Relaxed crystal structures

In3SbS4 (P4/mmm), relaxed in r2SCAN+rVV10:
{"group": "P4/mmm", "cell": {"a": 4.009, "c": 11.28}, "sites": [["In", "1a", 0, 0, 0], ["In", "2h", 0.5, 0.5, 0.247], ["Sb", "1b", 0, 0, 0.5], ["S", "1c", 0.5, 0.5, 0], ["S", "1d", 0.5, 0.5, 0.5], ["S", "2g", 0, 0, 0.2571]]}

In3SbS4 (C2/m), relaxed in r2SCAN+rVV10:
{"group": "C2/m", "cell": {"a": 16.271, "b": 3.967, "c": 13.411, "beta": 104.17}, "sites": [["In", "4i", 0.7076, 0, 0.1054], ["In", "4i", 0.9778, 0, 0.17], ["In", "4i", 0.3734, 0, 0.3759], ["Sb", "4i", 0.3089, 0, 0.5518], ["S", "4i", 0.8428, 0, 0.0334], ["S", "4i", 0.2463, 0, 0.2263], ["S", "4i", 0.556, 0, 0.1436], ["S", "4i", 0.9651, 0, 0.3513]]}

In3SbS4 (P21/m), relaxed in r2SCAN+rVV10:
{"group": "P2_1/m", "cell": {"a": 6.309, "b": 3.994, "c": 19.294, "beta": 119.39}, "sites": [["In", "2e", 0.2426, 0.25, 0.0135], ["In", "2e", -0.0243, 0.25, 0.2223], ["In", "2e", 0.6247, 0.75, 0.3319], ["Sb", "2e", 0.8344, 0.75, 0.4976], ["S", "2e", 0.2899, 0.75, 0.9209], ["S", "2e", 0.2078, 0.75, 0.0898], ["S", "2e", 0.9898, 0.75, 0.3026], ["S", "2e", 0.4121, 0.25, 0.2488]]}

In3AsS4 (P21/m), no spin, relaxed in r2SCAN+rVV10:
{"group": "P2_1/m", "cell": {"a": 6.362, "b": 3.858, "c": 17.886, "beta": 114.95}, "sites": [["In", "2e", 0.2473, 0.25, 0.0113], ["In", "2e", 0.0696, 0.25, 0.2156], ["In", "2e", 0.7077, 0.75, 0.3362], ["As", "2e", 0.8639, 0.75, 0.4963], ["S", "2e", 0.299, 0.75, 0.9173], ["S", "2e", 0.1768, 0.75, 0.095], ["S", "2e", 1.0714, 0.75, 0.3047], ["S", "2e", 0.5021, 0.25, 0.2492]]}

In3SbS4 (I-42d), relaxed in r2SCAN+rVV10:
{"group": "I-42d", "cell": {"a": 7.398, "c": 59.27}, "sites": [["In", "16e", 0.5041, 0.2337, 0.0242], ["In", "16e", 0.2385, 0.008, 0.0684], ["In", "8c", 0, 0, 0.2038], ["In", "8c", 0, 0, 0.4022], ["Sb", "16e", 0.1918, 0.0572, 0.1212], ["S", "16e", 0.2502, 0.0041, 0.0256], ["S", "16e", 0.2672, 0.4984, 0.0211], ["S", "16e", -0.0078, 0.2502, 0.0737], ["S", "16e", 0.5049, 0.2405, 0.0704]]}

In3SbS4 (P21/m), relaxed in r2SCAN+rVV10:
{"group": "P2_1/m", "cell": {"a": 5.251, "b": 3.921, "c": 19.901, "beta": 94.82}, "sites": [["In", "2e", 0.7758, 0.25, 0.0531], ["In", "2e", 1.0722, 0.75, 0.2318], ["In", "2e", 0.5915, 0.25, 0.3544], ["Sb", "2e", 0.3274, 0.25, 0.4712], ["S", "2e", 0.748, 0.75, 0.1394], ["S", "2e", 0.2633, 0.25, 0.0364], ["S", "2e", 0.3644, 0.25, 0.2368], ["S", "2e", 0.8944, 0.75, 0.3461]]}

In3SbS4 (Pnma), relaxed in r2SCAN+rVV10:
{"group": "Pnma", "cell": {"a": 39.667, "b": 3.921, "c": 5.253}, "sites": [["In", "4c", 0.2235, 0.25, 0.4203], ["In", "4c", 0.1341, 0.75, 0.658], ["In", "4c", 0.0728, 0.25, 0.138], ["Sb", "4c", 0.0144, 0.25, 0.8366], ["S", "4c", 0.1804, 0.75, 0.364], ["S", "4c", 0.2318, 0.25, 0.9121], ["S", "4c", 0.1316, 0.25, 0.9486], ["S", "4c", 0.0769, 0.75, 0.4436]]}

In3SbS4 (P-4m2), relaxed in r2SCAN+rVV10:
{"group": "P-4m2", "cell": {"a": 7.695, "c": 26.066}, "sites": [["In", "4k", 0.2303, 0.5, 0.9481], ["In", "2g", 0, 0.5, 0.0991], ["In", "4j", 0.2503, 0, 0.1526], ["In", "2f", 0.5, 0.5, 0.2101], ["In", "4j", 0.2402, 0, 0.7432], ["In", "4j", 0.263, 0, 0.3608], ["In", "4k", 0.259, 0.5, 0.364], ["Sb", "4j", 0.2484, 0, 0.4784], ["Sb", "4k", 0.2481, 0.5, 0.4797], ["S", "4j", 0.2608, 0, 0.0553], ["S", "4k", 0.2737, 0.5, 0.0482], ["S", "4j", 0.2394, 0, 0.8444], ["S", "4k", 0.24, 0.5, 0.8466], ["S", "4j", 0.2362, 0, 0.2528], ["S", "4k", 0.2282, 0.5, 0.2605], ["S", "4j", 0.2558, 0, 0.6426], ["S", "4k", 0.2569, 0.5, 0.6403]]}

In3SbS4 (Pmn21), relaxed in r2SCAN+rVV10:
{"group": "Pmn2_1", "cell": {"a": 3.92, "b": 39.661, "c": 5.254}, "sites": [["In", "2a", 0, 0.0298, 0.0015], ["In", "2a", 0, 0.8808, 0.7397], ["In", "2a", 0, 0.1724, 0.7577], ["In", "2a", 0, 0.7383, 0.4966], ["In", "2a", 0, 0.323, 0.4766], ["In", "2a", 0, 0.5314, 0.7008], ["Sb", "2a", 0, 0.3815, 0.1758], ["Sb", "2a", 0, 0.5897, 0.0024], ["S", "2a", 0, 0.9724, 0.2121], ["S", "2a", 0, 0.0761, 0.2956], ["S", "2a", 0, 0.8724, 0.247], ["S", "2a", 0, 0.164, 0.2504], ["S", "2a", 0, 0.7845, 0.202], ["S", "2a", 0, 0.2642, 0.287], ["S", "2a", 0, 0.6811, 0.2822], ["S", "2a", 0, 0.4728, 0.894]]}

In3SbS4 (R-3m), relaxed in r2SCAN+rVV10:
{"group": "R-3m", "cell": {"a": 3.914, "c": 43.219}, "sites": [["In", "3a", 0, 0, 0], ["In", "6c", 0, 0, 0.2507], ["Sb", "3b", 0, 0, 0.5], ["S", "6c", 0, 0, 0.13], ["S", "6c", 0, 0, 0.3665]]}

In3SbS4 (P1), no spin, relaxed in r2SCAN+rVV10:
{"group": "P1", "cell": {"a": 7.808, "b": 3.936, "c": 6.459, "alpha": 105.94, "beta": 106.21, "gamma": 89.86}, "sites": [["In", "1a", 0, 0.25, 0], ["In", "1a", 0.8707, 1.0158, 0.5124], ["In", "1a", 0.374, 0.9991, 0.5152], ["Sb", "1a", 0.5062, 0.2474, 0.0167], ["S", "1a", 0.762, 0.8197, 0.0676], ["S", "1a", 0.2771, -0.1802, 0.0648], ["S", "1a", 0.1012, 0.4896, 0.4365], ["S", "1a", 0.6303, 0.5089, 0.4994]]}

In3SbS4 (Pnma), relaxed in r2SCAN+rVV10:
{"group": "Pnma", "cell": {"a": 13.098, "b": 3.915, "c": 16.046}, "sites": [["In", "4c", 0.9508, 0.25, 0.1071], ["In", "4c", 0.2854, 0.25, 0.0467], ["In", "4c", 0.1828, 0.75, 0.2616], ["Sb", "4c", 0.4573, 0.25, 0.9471], ["S", "4c", 0.106, 0.25, -0.0042], ["S", "4c", 0.0054, 0.75, 0.2032], ["S", "4c", 0.3023, 0.75, 0.1429], ["S", "4c", 0.2441, 0.25, 0.3442]]}

In3SbS4 (P-1), relaxed in r2SCAN+rVV10:
{"group": "P-1", "cell": {"a": 5.39, "b": 7.679, "c": 20.41, "alpha": 95.4, "beta": 93.83, "gamma": 90}, "sites": [["In", "2i", 0.7757, 0.1375, 0.0498], ["In", "2i", 0.7753, 0.6375, 0.05], ["In", "2i", 0.0628, 0.4304, 0.2215], ["In", "2i", 0.0444, 0.932, 0.2277], ["In", "2i", 0.5648, 0.2168, 0.3436], ["In", "2i", 0.5647, 0.7053, 0.3437], ["Sb", "2i", 0.284, 0.3008, 0.4532], ["Sb", "2i", 0.2842, 0.6761, 0.4533], ["S", "2i", 0.7368, 0.4086, 0.1352], ["S", "2i", 0.7401, 0.9092, 0.1357], ["S", "2i", 0.2611, 0.1345, 0.0372], ["S", "2i", 0.2605, 0.6341, 0.0376], ["S", "2i", 0.3441, 0.178, 0.2291], ["S", "2i", 0.3441, 0.6867, 0.2291], ["S", "2i", 0.8717, 0.458, 0.3315], ["S", "2i", 0.8584, 0.96, 0.3396]]}

In3SbS4 (P21/m), relaxed in r2SCAN:
{"group": "P2_1/m", "cell": {"a": 5.299, "b": 3.939, "c": 20.16, "beta": 94.93}, "sites": [["In", "2e", 0.777, 0.25, 0.0527], ["In", "2e", 0.0635, 0.75, 0.232], ["In", "2e", 0.5855, 0.25, 0.3543], ["Sb", "2e", 0.3302, 0.25, 0.4713], ["S", "2e", 0.7507, 0.75, 0.1384], ["S", "2e", 0.2632, 0.25, 0.0351], ["S", "2e", 0.3528, 0.25, 0.2387], ["S", "2e", 0.8829, 0.75, 0.3445]]}

In3SbS4 (Pnma), relaxed in r2SCAN+rVV10:
{"group": "Pnma", "cell": {"a": 9.815, "b": 3.99, "c": 20.043}, "sites": [["In", "4c", 0.0152, 0.25, 0.0811], ["In", "4c", 0.1224, 0.25, 0.3694], ["In", "4c", 0.2279, 0.25, 0.7286], ["Sb", "4c", 0.1021, 0.25, 0.5065], ["S", "4c", 0.1181, 0.25, 0.955], ["S", "4c", 0.23, 0.25, 0.146], ["S", "4c", 0.3465, 0.25, 0.3083], ["S", "4c", 0.4604, 0.25, 0.8012]]}

In3SbS4 (Pnma), relaxed in r2SCAN:
{"group": "Pnma", "cell": {"a": 9.932, "b": 4.005, "c": 20.188}, "sites": [["In", "4c", 0.0122, 0.25, 0.0814], ["In", "4c", 0.1165, 0.25, 0.3682], ["In", "4c", 0.232, 0.25, 0.729], ["Sb", "4c", 0.1011, 0.25, 0.5048], ["S", "4c", 0.1169, 0.25, 0.9554], ["S", "4c", 0.2231, 0.25, 0.1472], ["S", "4c", 0.3395, 0.25, 0.3084], ["S", "4c", 0.4656, 0.25, 0.8008]]}
